Relaxed structures: I4/mmm In(110) on F-43m LiZnN(110)

3 cells of In(110) on 2 of LiZnN(110), with [1-11] along [1-10]; the film is strained by +3.5% and −2.5% in the plane and −0.5% along its normal. The learned potential PET-MAD placed the film on the substrate, for up to three pairs of terminations. DFT then relaxed up to 6 Å on each side of the interface, with the rest of the substrate held and the rest of the film rigid, and the same atoms of each slab alone.

The interface (In15Li26N26Zn26), relaxed in r2SCAN+rVV10:
93
Lattice="3.4364 0 0 0 9.7195 0 0 0 46.08" pbc="T T F"
Li 3.433 0.002 6.734
Li 3.433 4.862 6.734
N 1.721 3.62 7.092
N 1.721 8.48 7.092
Zn 0 2.649 7.25
Zn 0 7.509 7.25
N 0 1.208 8.715
Zn 1.717 4.84 8.69
N 0 6.067 8.715
Zn 1.717 9.7 8.69
Li 1.719 2.38 8.829
Li 1.719 7.239 8.829
Li 3.436 0.005 10.448
Li 3.436 4.864 10.448
Zn 0.001 2.446 10.487
N 1.719 3.646 10.478
Zn 0.001 7.306 10.487
N 1.719 8.505 10.478
Zn 1.718 0 12.174
N 0 1.215 12.174
Li 1.718 2.43 12.174
Zn 1.718 4.86 12.174
N 0 6.075 12.174
Li 1.718 7.29 12.174
Li 0 0 13.892
Zn 0 2.43 13.892
N 1.718 3.645 13.892
Li 0 4.86 13.892
Zn 0 7.29 13.892
N 1.718 8.505 13.892
Zn 1.718 0 15.61
N 0 1.215 15.61
Li 1.718 2.43 15.61
Zn 1.718 4.86 15.61
N 0 6.075 15.61
Li 1.718 7.29 15.61
Li 0 0 17.329
Zn 0 2.43 17.329
N 1.718 3.645 17.329
Li 0 4.86 17.329
Zn 0 7.29 17.329
N 1.718 8.505 17.329
Zn 1.718 0 19.047
N 0 1.215 19.047
Li 1.718 2.43 19.047
Zn 1.718 4.86 19.047
N 0 6.075 19.047
Li 1.718 7.29 19.047
Li 0 0 20.765
Zn 0 2.43 20.765
N 1.718 3.645 20.765
Li 0 4.86 20.765
Zn 0 7.29 20.765
N 1.718 8.505 20.765
Zn 1.718 0 22.483
N 0 1.215 22.483
Li 1.718 2.43 22.483
Zn 1.718 4.86 22.483
N 0 6.075 22.483
Li 1.718 7.29 22.483
Li 0.002 0.002 24.18
Zn 3.433 2.456 24.158
N 1.716 3.656 24.191
Li 3.433 4.869 24.229
Zn 0.001 7.291 24.21
N 1.719 8.498 24.185
Li 1.709 2.416 25.816
N 0.001 1.206 25.875
Li 1.725 7.285 25.944
Zn 1.724 9.717 25.877
Zn 1.712 4.889 25.981
N 3.434 6.088 25.975
Zn 3.418 2.493 27.454
N 1.708 3.568 27.525
N 1.739 8.534 27.543
Li 0.007 0.008 27.599
Zn 0.013 7.328 27.701
Li 3.412 4.808 27.906
In 1.613 2.55 29.715
In 1.691 9.176 29.769
In 0.349 6.372 30.27
In 1.908 4.421 32.168
In 2.591 1.212 32.461
In 2.238 7.636 32.516
In 0.78 2.735 34.766
In 0.78 5.975 34.766
In 0.78 9.215 34.766
In 2.499 1.11 37.088
In 2.499 4.35 37.088
In 2.499 7.59 37.088
In 0.781 2.734 39.411
In 0.781 5.974 39.411
In 0.781 9.214 39.411

The strained slab of I4/mmm In(110) alone (In15), relaxed in r2SCAN+rVV10:
15
Lattice="3.4364 0 0 0 9.7195 0 0 0 22.4" pbc="T T F"
In 0.795 2.849 6.395
In 0.797 6.089 6.395
In 0.805 9.329 6.392
In 2.516 1.231 8.813
In 2.512 4.472 8.814
In 2.52 7.713 8.812
In 0.794 2.868 11.205
In 0.794 6.108 11.205
In 0.794 9.348 11.205
In 2.514 1.243 13.527
In 2.514 4.483 13.527
In 2.514 7.723 13.527
In 0.796 2.867 15.851
In 0.796 6.107 15.851
In 0.796 9.347 15.851
